Relaxed crystal structures

SrFeSi2O6 (P63/mcm), relaxed in r2SCAN+U:
{"group": "P6_3/mcm", "cell": {"a": 4.835, "c": 11.512}, "sites": [["Sr", "2a", 0, 0, 0.25], ["Fe", "2b", 0, 0, 0], ["Si", "4d", "1/3", "2/3", 0], ["O", "12k", 0.375, 0, 0.0855]]}

SrFeSi2O6 (C2/c), relaxed in r2SCAN+U:
{"group": "C2/c", "cell": {"a": 9.905, "b": 9.331, "c": 5.275, "beta": 103.62}, "sites": [["Sr", "4e", 0, 0.3029, 0.25], ["Fe", "4e", 0, 0.9052, 0.25], ["Si", "8f", 0.2845, 0.09, 0.2172], ["O", "8f", 0.1182, 0.0819, 0.1478], ["O", "8f", 0.3569, 0.2414, 0.2938], ["O", "8f", 0.3464, 0.0152, 0.9799]]}

SrFeSi2O6 (P-1), relaxed in r2SCAN+U:
{"group": "P-1", "cell": {"a": 7.096, "b": 7.129, "c": 6.76, "alpha": 62.22, "beta": 66.92, "gamma": 90.22}, "sites": [["Sr", "2i", 0.2543, 0.187, 0.0009], ["Fe", "2i", 0.11, 0.6133, 0.2253], ["Si", "2i", 0.2396, 0.1862, 0.5021], ["Si", "2i", 0.3132, 0.7487, 0.4872], ["O", "2i", 0.0426, 0.1496, 0.7505], ["O", "2i", 0.1601, 0.5275, 0.7333], ["O", "2i", 0.2297, 0.9605, 0.4935], ["O", "2i", 0.2484, 0.3702, 0.2425], ["O", "2i", 0.3462, 0.7766, 0.2224], ["O", "2i", 0.4482, 0.2313, 0.5358]]}

SrFeSi2O6 (C2221), relaxed in r2SCAN+U:
{"group": "C222_1", "cell": {"a": 5.312, "b": 14.887, "c": 7.105}, "sites": [["Sr", "4b", 0, 0.7018, 0.25], ["Fe", "4b", 0, 0.3688, 0.25], ["Si", "8c", 0.0011, 0.1039, 0.0244], ["O", "4a", 0.0918, 0, 0], ["O", "4b", 0, 0.1301, 0.25], ["O", "8c", 0.2073, 0.1693, 0.9298], ["O", "8c", 0.7151, 0.1213, 0.9655]]}

SrFeSi2O6 (I4/m), relaxed in r2SCAN+U:
{"group": "I4/m", "cell": {"a": 7.187, "c": 10.121}, "sites": [["Sr", "4e", 0, 0, 0.2285], ["Fe", "4d", 0, 0.5, 0.25], ["Si", "8h", 0.3509, 0.2169, 0], ["O", "8h", 0.575, 0.2596, 0], ["O", "16i", 0.2997, 0.1115, 0.1348]]}

SrMnSi2O6 (I4/m), relaxed in r2SCAN+U:
{"group": "I4/m", "cell": {"a": 7.242, "c": 10.033}, "sites": [["Sr", "4e", 0, 0, 0.2294], ["Mn", "4d", 0, 0.5, 0.25], ["Si", "8h", 0.3467, 0.2204, 0], ["O", "8h", 0.5706, 0.2598, 0], ["O", "16i", 0.2947, 0.1168, 0.136]]}

SrMnSi2O6 (I4/m), relaxed in r2SCAN+U:
{"group": "I4/m", "cell": {"a": 7.205, "c": 10.711}, "sites": [["Sr", "4d", 0, 0.5, 0.25], ["Mn", "4e", 0, 0, 0.1414], ["Si", "8h", 0.3129, 0.2439, 0], ["O", "8h", 0.5406, 0.2416, 0], ["O", "16i", 0.2469, 0.1436, 0.1265]]}

SrFeSi2O6 (Pbca), relaxed in r2SCAN+U:
{"group": "Pbca", "cell": {"a": 19.299, "b": 9.304, "c": 5.279}, "sites": [["Fe", "8c", 0.3713, 0.6546, 0.854], ["Sr", "8c", 0.3821, 0.4494, 0.3713], ["Si", "8c", 0.2697, 0.3411, -0.0347], ["Si", "8c", 0.4855, 0.3383, 0.8099], ["O", "8c", 0.1871, 0.3385, -0.0097], ["O", "8c", 0.3082, 0.4929, -0.0175], ["O", "8c", 0.3002, 0.2575, 0.7086], ["O", "8c", 0.5684, 0.3224, 0.8044], ["O", "8c", 0.453, 0.4929, 0.7596], ["O", "8c", 0.4532, 0.2347, 0.5733]]}

SrFeSi2O6 (Pbcn), relaxed in r2SCAN+U:
{"group": "Pbcn", "cell": {"a": 9.707, "b": 9.294, "c": 5.266}, "sites": [["Fe", "4c", 0, 0.0949, 0.75], ["Sr", "4c", 0, 0.3042, 0.25], ["Si", "8d", 0.2835, 0.0903, 0.154], ["O", "8d", 0.1195, 0.0824, 0.1217], ["O", "8d", 0.357, 0.2436, 0.1333], ["O", "8d", 0.346, 0.0112, 0.415]]}

SrFeSi2O6 (P21/c), relaxed in r2SCAN+U:
{"group": "P2_1/c", "cell": {"a": 9.926, "b": 9.307, "c": 5.275, "beta": 103.62}, "sites": [["Sr", "4e", 0.2567, 0.0524, 0.2587], ["Fe", "4e", 0.2461, 0.6549, 0.2462], ["Si", "4e", 0.0387, 0.3408, 0.2238], ["Si", "4e", 0.5303, 0.8393, 0.2118], ["O", "4e", 0.8731, 0.3366, 0.1529], ["O", "4e", 0.1141, 0.4915, 0.2995], ["O", "4e", 0.0997, 0.265, -0.0141], ["O", "4e", 0.3642, 0.8263, 0.1426], ["O", "4e", 0.5981, 0.9926, 0.2895], ["O", "4e", 0.5936, 0.7654, 0.9755]]}

SrFeSi2O6 (P-1), relaxed in r2SCAN+U:
{"group": "P-1", "cell": {"a": 6.966, "b": 7.24, "c": 7.02, "alpha": 58.71, "beta": 60.83, "gamma": 88.42}, "sites": [["Sr", "2i", 0.8856, 0.791, 0.4066], ["Fe", "2i", 0.6745, 0.2034, 0.5079], ["Si", "2i", 0.3968, 0.2609, -0.0448], ["Si", "2i", 0.7959, 0.3683, -0.0213], ["O", "2i", 0.6673, 0.2996, -0.1312], ["O", "2i", 0.636, 0.4879, 0.1184], ["O", "2i", 0.2313, 1.0688, 0.271], ["O", "2i", 0.7953, 0.1501, 0.2186], ["O", "2i", 0.6159, 0.7817, 0.2415], ["O", "2i", 0.9618, 0.4659, 0.2974]]}

SrFeSi2O6 (Ama2), relaxed in r2SCAN+U:
{"group": "Ama2", "cell": {"a": 7.154, "b": 14.979, "c": 5.362}, "sites": [["Sr", "4b", 0.25, 0.2114, 0.48], ["Fe", "4b", 0.25, 0.8643, 0.471], ["Si", "8c", 0.0261, 0.1055, -0.0138], ["O", "4a", 0, 0, 0.0425], ["O", "4b", 0.25, 0.1289, 0.9939], ["O", "8c", 0.9417, 0.1649, 0.2097], ["O", "8c", 0.9549, 0.1367, 0.7171]]}

SrFeSi2O6 (P-1), relaxed in r2SCAN+U:
{"group": "P-1", "cell": {"a": 6.751, "b": 6.858, "c": 5.276, "alpha": 99.73, "beta": 100.05, "gamma": 86.5}, "sites": [["Sr", "2i", 0.6991, 0.3042, 0.2548], ["Fe", "2i", 0.0958, 0.9053, 0.2491], ["Si", "2i", 0.1936, 0.374, 0.2164], ["Si", "2i", 0.6253, 0.8044, 0.2816], ["O", "2i", 0.0357, 0.2001, 0.1455], ["O", "2i", 0.8006, 0.9619, 0.3503], ["O", "2i", 0.113, 0.5952, 0.2931], ["O", "2i", 0.399, 0.8834, 0.2055], ["O", "2i", 0.3327, 0.3611, 0.9806], ["O", "2i", 0.6376, 0.6699, 0.5201]]}
